Relaxed structures from a DFT study of N on Si's site next to Se on Si's site in Si (Fd-3m)

They can include metastable forms, forms that only their symmetry keeps from distorting, and reference structures, such as a clean host or a free molecule. Many lattices were held, and may come from another functional. Learned potentials proposed many of the starting structures, and made any amorphous part.

A supercell with the defect (1 N, 1 Se and 214 Si atoms, charge +1), relaxed in r2SCAN:
216
Lattice="16.3327 0 0 0 0 16.3327 0 -16.3327 0" pbc="T T T"
Si 0.682 -15.65 0.688
Si 11.584 -15.658 0.661
Si 6.144 -15.643 0.701
Si 3.424 -12.909 0.718
Si 8.865 -12.928 0.692
Si 14.297 -12.937 0.676
Si 0.69 -10.188 0.701
Si 6.134 -10.199 0.69
Si 11.577 -10.208 0.681
Si 3.405 -7.468 0.692
Si 8.85 -7.483 0.679
Si 14.297 -7.472 0.65
Si 6.125 -4.755 0.681
Si 11.573 -4.759 0.654
Si 0.675 -4.749 0.661
Si 3.396 -2.036 0.676
Si 8.861 -2.036 0.65
Si 14.29 -2.043 0.672
Si 10.225 -14.3 2.041
Si 15.651 -14.293 2.046
Si 7.491 -11.57 2.046
Si 12.934 -11.579 2.04
Si 10.208 -8.851 2.037
Si 4.763 -8.841 2.046
Si 15.646 -8.838 2.049
Si 2.033 -6.108 2.041
Si 7.482 -6.125 2.037
Si 12.925 -6.133 2.017
Si 4.754 -3.399 2.04
Si 10.2 -3.408 2.017
Si 15.649 -3.403 2.035
Si 2.04 -0.681 2.046
Si 7.494 -0.687 2.049
Si 12.93 -0.684 2.035
Si 4.778 -14.29 2.066
Si 2.043 -11.555 2.066
Si 3.399 -15.654 3.411
Si 8.852 -15.656 3.408
Si 14.289 -15.66 3.403
Si 0.679 -12.934 3.411
Si 6.136 -12.928 3.421
Si 11.582 -12.941 3.412
Si 3.405 -10.196 3.421
Si 8.85 -10.21 3.406
Si 14.297 -10.239 3.418
Si 0.677 -7.48 3.408
Si 6.122 -7.483 3.406
Si 11.569 -7.495 3.394
Si 3.392 -4.751 3.412
Si 8.838 -4.764 3.394
Si 14.283 -4.779 3.381
Si 0.673 -2.044 3.403
Si 6.094 -2.036 3.418
Si 11.554 -2.05 3.381
Si 10.194 -6.138 4.75
Si 12.904 -3.428 4.727
Si 2.038 -14.295 4.767
Si 7.487 -14.299 4.78
Si 12.937 -14.309 4.779
Si 4.765 -11.568 4.774
Si 10.209 -11.58 4.764
Si 15.647 -11.617 4.807
Si 7.482 -8.851 4.763
Si 12.925 -8.87 4.755
Si 2.033 -8.845 4.78
Si 4.753 -6.124 4.764
Si 15.638 -6.125 4.763
Si 2.024 -3.396 4.779
Si 7.462 -3.408 4.756
Si 4.715 -0.686 4.807
Si 10.208 -0.695 4.764
Si 15.639 -0.694 4.765
Si 0.674 -15.659 6.123
Si 6.104 -15.657 6.14
Si 11.571 -15.668 6.128
Si 3.398 -12.935 6.128
Si 8.857 -12.94 6.138
Si 0.676 -10.228 6.14
Si 6.125 -10.208 6.133
Si 11.574 -10.234 6.13
Si 3.393 -7.476 6.138
Si 8.838 -7.495 6.125
Si 14.283 -7.509 6.111
Si 0.664 -4.762 6.128
Si 6.098 -4.759 6.13
Si 11.55 -4.782 6.107
Si 14.255 -2.078 6.086
Si 8.824 -2.05 6.112
Si 14.303 -13.015 6.202
Si 3.317 -2.03 6.203
Si 4.738 -14.295 7.503
Si 10.225 -14.308 7.493
Si 2.038 -11.595 7.503
Si 7.486 -11.578 7.489
Si 12.941 -11.601 7.496
Si 10.201 -8.87 7.48
Si 15.65 -8.854 7.486
Si 4.755 -8.847 7.489
Si 12.905 -6.161 7.461
Si 2.024 -6.108 7.493
Si 7.463 -6.132 7.48
Si 4.731 -3.392 7.496
Si 10.171 -3.428 7.461
Si 15.599 -3.42 7.469
Si 7.479 -0.683 7.486
Si 12.913 -0.734 7.469
Si 15.65 -14.444 7.599
Si 1.889 -0.683 7.599
Si 8.847 -15.66 8.845
Si 14.29 -10.218 8.846
Si 0.673 -7.486 8.845
Si 11.555 -7.509 8.84
Si 8.824 -4.778 8.84
Si 14.256 -4.803 8.813
Si 11.53 -2.077 8.813
Si 6.115 -2.042 8.847
Si 3.366 -15.672 8.872
Si 0.661 -12.967 8.872
Si 11.648 -13.016 8.86
Si 6.121 -12.936 8.852
Si 3.397 -10.212 8.853
Si 8.862 -10.238 8.853
Si 6.095 -7.47 8.853
Si 3.317 -4.685 8.86
Si 14.406 -16.026 8.962
Si 0.307 -1.927 8.962
N 15.259 -1.074 9.812
Si 13.045 -14.446 10.207
Si 7.491 -14.292 10.206
Si 2.142 -14.19 10.235
Si 10.253 -11.618 10.203
Si 15.658 -11.569 10.213
Si 4.791 -11.542 10.208
Si 12.931 -8.854 10.205
Si 2.041 -8.841 10.206
Si 7.495 -8.838 10.201
Si 4.715 -6.08 10.203
Si 10.208 -6.124 10.194
Si 15.639 -6.124 10.194
Si 7.479 -3.402 10.205
Si 12.913 -3.42 10.155
Si 1.887 -3.287 10.207
Si 4.764 -0.675 10.213
Si 10.209 -0.694 10.194
Si 14.407 -1.927 11.198
Si 11.566 -15.659 11.562
Se 0.748 -15.585 11.636
Si 6.132 -15.65 11.571
Si 14.318 -12.967 11.551
Si 3.464 -12.869 11.628
Si 8.855 -12.934 11.568
Si 0.683 -10.2 11.571
Si 6.145 -10.188 11.577
Si 11.584 -10.229 11.564
Si 3.399 -7.478 11.568
Si 8.853 -7.48 11.565
Si 14.289 -7.486 11.562
Si 0.674 -4.767 11.562
Si 11.571 -4.761 11.553
Si 6.104 -4.748 11.564
Si 3.365 -2.015 11.551
Si 8.846 -2.044 11.562
Si 15.652 -3.289 12.775
Si 13.044 -0.681 12.775
Si 10.212 -14.295 12.926
Si 7.51 -11.555 12.93
Si 12.949 -11.596 12.925
Si 4.778 -8.823 12.929
Si 10.224 -8.847 12.919
Si 15.652 -8.842 12.928
Si 2.038 -6.121 12.926
Si 7.486 -6.108 12.919
Si 12.937 -6.109 12.912
Si 4.737 -3.384 12.925
Si 10.224 -3.396 12.912
Si 7.491 -0.681 12.928
Si 4.812 -14.269 12.95
Si 15.682 -14.191 13.032
Si 2.063 -11.521 12.95
Si 2.142 -0.651 13.033
Si 14.304 -4.687 14.206
Si 11.646 -2.029 14.206
Si 8.855 -15.654 14.288
Si 14.316 -15.673 14.255
Si 6.161 -12.909 14.312
Si 11.572 -12.935 14.287
Si 3.424 -10.172 14.312
Si 8.864 -10.197 14.293
Si 14.297 -10.213 14.284
Si 0.679 -7.478 14.288
Si 6.136 -7.468 14.293
Si 11.581 -7.478 14.28
Si 3.398 -4.76 14.287
Si 8.855 -4.752 14.28
Si 0.66 -2.017 14.255
Si 6.12 -2.036 14.284
Si 3.463 -15.591 14.352
Si 0.742 -12.87 14.352
Si 12.948 -14.296 15.626
Si 12.934 -8.848 15.641
Si 10.208 -6.125 15.639
Si 15.648 -6.08 15.603
Si 2.037 -3.384 15.626
Si 7.485 -3.399 15.641
Si 12.941 -3.392 15.619
Si 10.253 -0.685 15.603
Si 2.064 -14.269 15.701
Si 7.51 -14.29 15.665
Si 4.776 -11.556 15.664
Si 10.218 -11.568 15.653
Si 15.654 -11.543 15.678
Si 2.043 -8.823 15.665
Si 7.491 -8.841 15.651
Si 4.765 -6.114 15.653
Si 4.79 -0.679 15.679
Si 15.657 -0.676 15.653
